Relaxed structures from a DFT study of S on O's site next to interstitial Ga in Ga2O3 (C2/m); on the Ga site with 6 O at 1.94 to 2.08 Å and the O site with 3 Ga at 1.84 to 1.94 Å

They can include metastable forms, forms that only their symmetry keeps from distorting, and reference structures, such as a clean host or a free molecule. Many lattices were held, and may come from another functional. Learned potentials proposed many of the starting structures, and made any amorphous part.

A supercell with the defect (69 Ga, 101 O and 1 S atoms, charge +1), relaxed in r2SCAN:
171
Lattice="-3.3507 -4.5598 -11.2842 -1.3888 -12.1593 5.641 -10.8679 6.0797 -5.6454" pbc="T T T"
Ga -13.541 -1.519 -15.262
Ga -13.509 1.498 -15.254
O -13.006 -4.564 -13.531
O -13.031 -1.529 -13.503
O -13.069 1.476 -13.477
Ga -10.143 -3.033 -12.959
Ga -10.166 -0.002 -12.948
O -9.165 -4.561 -12.67
O -9.163 -1.516 -12.659
Ga -13.381 -6.078 -12.376
Ga -13.405 -3.04 -12.382
Ga -13.394 -0.024 -12.321
Ga -7.291 -4.565 -12.236
O -11.496 -2.999 -11.693
O -11.503 -6.073 -11.643
O -5.4 -4.579 -11.615
O -11.499 0.013 -11.639
O -13.571 -7.635 -11.013
O -13.563 -4.52 -11.02
O -7.455 -6.088 -10.88
O -7.454 -3.049 -10.903
O -13.56 -1.519 -10.939
Ga -11.642 -7.742 -10.353
Ga -11.637 -4.41 -10.358
Ga -5.57 -3.076 -10.253
Ga -11.676 -10.699 -10.244
Ga -5.563 -6.092 -10.206
Ga -11.663 -1.445 -10.248
Ga -11.667 1.547 -10.24
O -9.767 -7.605 -9.915
O -3.663 -6.085 -9.899
O -9.758 -4.528 -9.92
O -9.751 -1.486 -9.916
O -9.757 1.534 -9.908
Ga -8.778 -9.128 -9.613
Ga -8.8 -6.07 -9.604
Ga -8.77 -3.005 -9.588
Ga -8.752 0.024 -9.608
O -5.961 -1.545 -9.164
O -12.074 -12.182 -9.066
O -11.973 -9.19 -9.113
O -5.931 -7.611 -9.064
O -5.932 -4.575 -9.054
O -11.968 -2.957 -9.125
O -12.048 0.043 -9.084
O -12.018 3.035 -9.052
S -12.21 -6.072 -8.882
O -14.3 -7.905 -8.041
O -8.244 -9.149 -7.862
O -8.293 -12.171 -7.849
O -8.37 -6.069 -7.825
O -8.229 -2.984 -7.835
O -8.284 0.013 -7.829
Ga -5.649 -1.612 -7.386
Ga -5.43 -13.67 -7.307
Ga -5.446 -10.652 -7.333
Ga -11.592 -9.138 -7.324
Ga -5.423 -7.613 -7.306
Ga -5.405 -4.578 -7.299
Ga -11.605 -3.015 -7.335
Ga -11.587 0.018 -7.313
Ga -11.576 3.047 -7.277
O -4.438 -9.136 -7.051
O -4.427 -12.154 -7.008
O -10.565 -10.643 -7.023
O -4.433 -6.101 -7.001
O -4.481 -3.008 -7.027
O -10.59 -1.501 -7.028
O -10.584 1.525 -7.001
O -10.58 4.569 -7.007
O -10.466 -7.724 -6.94
Ga -11.156 -6.067 -6.895
O -10.457 -4.41 -6.941
Ga -8.659 -10.65 -6.695
Ga -8.583 -7.644 -6.698
Ga -8.572 -4.505 -6.678
Ga -2.561 -3.076 -6.683
Ga -8.709 -1.499 -6.661
Ga -8.704 1.529 -6.672
Ga -8.656 -13.653 -6.634
O -6.754 -13.669 -6
O -6.756 -10.656 -6.017
O -12.906 -9.097 -5.991
O -6.764 -7.578 -6.007
O -6.751 -4.567 -5.993
O -6.82 -1.54 -5.955
O -6.829 1.556 -5.965
O -12.705 -6.08 -5.876
O -8.826 -12.153 -5.296
O -8.81 -9.129 -5.296
O -8.851 -6.071 -5.292
O -2.702 -4.573 -5.286
O -8.818 -3.014 -5.263
O -8.845 0.006 -5.284
O -8.857 3.046 -5.277
O -2.764 -1.697 -5.121
Ga -6.919 -12.157 -4.62
Ga -6.955 -9.097 -4.625
Ga -6.946 -6.074 -4.591
Ga -6.963 -3.036 -4.573
Ga -6.939 0.001 -4.643
Ga -6.972 3.044 -4.592
Ga -13.069 -7.606 -4.546
O -4.828 -0.001 -4.404
O -5.071 -15.262 -4.328
O -5.07 -9.065 -4.346
O -5.043 -6.082 -4.268
O -11.17 -1.527 -4.29
O -11.177 1.518 -4.268
O -5.001 -12.162 -4.223
O -11.147 -7.596 -4.226
O -11.16 -4.576 -4.234
O -5.075 -3.096 -4.236
Ga -4.069 -13.758 -4.101
Ga -4.065 -10.568 -4.113
Ga -10.139 -9.114 -3.979
Ga -4.027 -7.589 -3.984
Ga -4.022 -4.588 -3.973
Ga -10.178 -3.046 -3.995
Ga -10.188 -0.004 -3.996
Ga -10.135 -6.083 -3.935
Ga -4.082 -1.64 -3.799
O -7.352 -10.614 -3.522
O -7.205 1.487 -3.454
O -7.325 -7.588 -3.442
O -7.337 -4.563 -3.443
O -7.197 -1.48 -3.44
O -3.441 -10.336 -2.404
O -9.673 -9.124 -2.194
O -3.576 -7.557 -2.21
O -9.668 -6.093 -2.179
O -3.566 -4.539 -2.196
O -9.662 -3.038 -2.236
O -3.567 -1.527 -2.093
O -3.557 1.519 -2.101
Ga -3.13 -12.159 -1.775
Ga -7.028 -10.55 -1.745
Ga -6.835 -7.587 -1.67
Ga -6.812 -4.565 -1.692
Ga -6.82 -1.517 -1.652
O -6.243 -12.161 -1.477
O -5.877 -9.141 -1.401
O -5.83 -6.079 -1.383
O -11.966 -4.565 -1.401
O -5.836 -3.043 -1.364
Ga -3.957 -9.08 -1.058
Ga -10.062 -4.567 -1.08
Ga -10.066 -7.603 -1.032
Ga -3.924 -6.064 -1.05
Ga -3.935 -3.062 -0.98
O -2.047 -9.142 -0.361
O -8.166 -7.608 -0.352
O -2.04 -6.076 -0.358
O -8.154 -4.594 -0.399
Ga -4.807 -12.165 -0.305
O -2.039 -3.045 -0.325
O -4.095 -7.586 0.336
O -10.221 -6.087 0.359
O -4.097 -4.563 0.361
O -4.157 -10.463 0.51
Ga -2.205 -7.602 1.024
Ga -2.213 -10.628 1.09
Ga -2.209 -4.566 1.054
O -6.463 -9.067 1.395
O -6.413 -6.084 1.355
Ga -5.404 -7.581 1.661
Ga -5.47 -10.521 1.836
O -2.621 -12.158 2.227
O -2.543 -9.097 2.211
O -2.569 -6.094 2.186
Ga -2.113 -12.159 3.997
